Relaxed surfaces of EuNi2As2 (P4/nmm)

Miller indices refer to the conventional cell with roughly a = 4.2 Å, c = 9.8 Å. A slab's termination, or an adsorbate's site, needn't be the most stable one. Unless it was free, the lattice is the bulk crystal's, which may come from another functional.

A (100) slab with O added as an adsorbate (16 As, 8 Eu, 16 Ni and 1 O atoms), relaxed in RPBE with the first 20 atoms held:
41
Lattice="8.4965 0 0 0 9.6554 0 0 0 21.8324" pbc="T T F"
As 3.181 4.823 6.196
As 7.429 4.823 6.196
Eu 1.057 2.423 6.518
Eu 5.305 2.423 6.518
Ni 1.056 5.95 6.524
Ni 5.305 5.95 6.524
As 1.056 8.422 6.495
As 5.304 8.422 6.495
Ni 3.18 9.485 6.908
Ni 7.429 9.485 6.908
Ni 3.18 3.749 8.468
Ni 7.428 3.749 8.468
Ni 1.057 0.004 8.582
Ni 5.305 0.004 8.582
As 1.056 4.824 8.592
As 5.304 4.824 8.592
Eu 3.18 7.136 8.574
Eu 7.429 7.136 8.574
As 3.18 1.326 8.696
As 7.428 1.326 8.696
As 1.053 8.358 10.605
Eu 1.054 2.466 10.745
Eu 5.301 2.524 10.723
As 3.184 4.848 10.748
As 7.42 4.848 10.747
As 5.302 8.325 10.653
Ni 3.176 9.632 10.736
Ni 7.425 9.632 10.737
Ni 1.054 5.899 10.834
Ni 5.303 5.917 10.909
Ni 5.301 0.197 12.39
Ni 1.051 0.01 12.61
As 3.167 1.254 12.775
As 7.435 1.256 12.774
Ni 3.197 3.675 12.784
Ni 7.406 3.677 12.783
As 1.052 4.69 13.047
Eu 2.949 7.274 13.03
Eu 7.654 7.271 13.031
As 5.301 4.796 13.128
O 1.052 8.116 13.811

A (100) slab with CO added as an adsorbate (16 As, 1 C, 8 Eu, 16 Ni and 1 O atoms), relaxed in RPBE with the first 20 atoms held:
42
Lattice="8.4965 0 0 0 9.6554 0 0 0 21.8324" pbc="T T F"
As 3.181 4.823 6.196
As 7.429 4.823 6.196
Eu 1.057 2.423 6.518
Eu 5.305 2.423 6.518
Ni 1.056 5.95 6.524
Ni 5.305 5.95 6.524
As 1.056 8.422 6.495
As 5.304 8.422 6.495
Ni 3.18 9.485 6.908
Ni 7.429 9.485 6.908
Ni 3.18 3.749 8.468
Ni 7.428 3.749 8.468
Ni 1.057 0.004 8.582
Ni 5.305 0.004 8.582
As 1.056 4.824 8.592
As 5.304 4.824 8.592
Eu 3.18 7.136 8.574
Eu 7.429 7.136 8.574
As 3.18 1.326 8.696
As 7.428 1.326 8.696
As 5.303 8.331 10.649
Eu 5.302 2.535 10.726
As 3.172 4.83 10.726
As 7.434 4.83 10.726
As 1.054 8.347 10.652
Ni 3.139 0 10.758
Ni 7.464 0 10.759
Eu 1.054 2.466 10.789
Ni 1.055 5.908 10.828
Ni 5.303 5.898 10.856
Ni 5.304 0.206 12.392
As 3.196 1.305 12.775
As 7.41 1.306 12.775
Ni 3.189 3.73 12.796
Ni 7.416 3.731 12.797
Eu 3.162 7.203 12.822
Eu 7.442 7.202 12.824
Ni 1.054 9.638 12.758
As 1.054 4.805 13.09
As 5.302 4.842 13.141
C 1.053 8.848 14.326
O 1.052 8.54 15.464

A (100) slab (16 As, 8 Eu and 16 Ni atoms), relaxed in RPBE with the first 20 atoms held:
40
Lattice="8.4965 0 0 0 9.6554 0 0 0 21.8324" pbc="T T F"
As 3.181 4.823 6.196
As 7.429 4.823 6.196
Eu 1.057 2.423 6.518
Eu 5.305 2.423 6.518
Ni 1.056 5.95 6.524
Ni 5.305 5.95 6.524
As 1.056 8.422 6.495
As 5.304 8.422 6.495
Ni 3.18 9.485 6.908
Ni 7.429 9.485 6.908
Ni 3.18 3.749 8.468
Ni 7.428 3.749 8.468
Ni 1.057 0.004 8.582
Ni 5.305 0.004 8.582
As 1.056 4.824 8.592
As 5.304 4.824 8.592
Eu 3.18 7.136 8.574
Eu 7.429 7.136 8.574
As 3.18 1.326 8.696
As 7.428 1.326 8.696
As 1.055 8.329 10.639
As 5.303 8.329 10.639
As 3.179 4.828 10.746
As 7.427 4.828 10.746
Ni 3.178 9.651 10.749
Ni 7.427 9.651 10.749
Eu 1.054 2.514 10.751
Eu 5.303 2.514 10.751
Ni 1.055 5.897 10.862
Ni 5.303 5.897 10.861
Ni 1.056 0.169 12.425
Ni 5.304 0.169 12.425
As 3.18 1.23 12.837
As 7.428 1.23 12.837
Ni 3.179 3.698 12.808
Ni 7.427 3.698 12.808
Eu 3.178 7.221 12.814
Eu 7.427 7.221 12.814
As 1.054 4.826 13.14
As 5.303 4.826 13.14
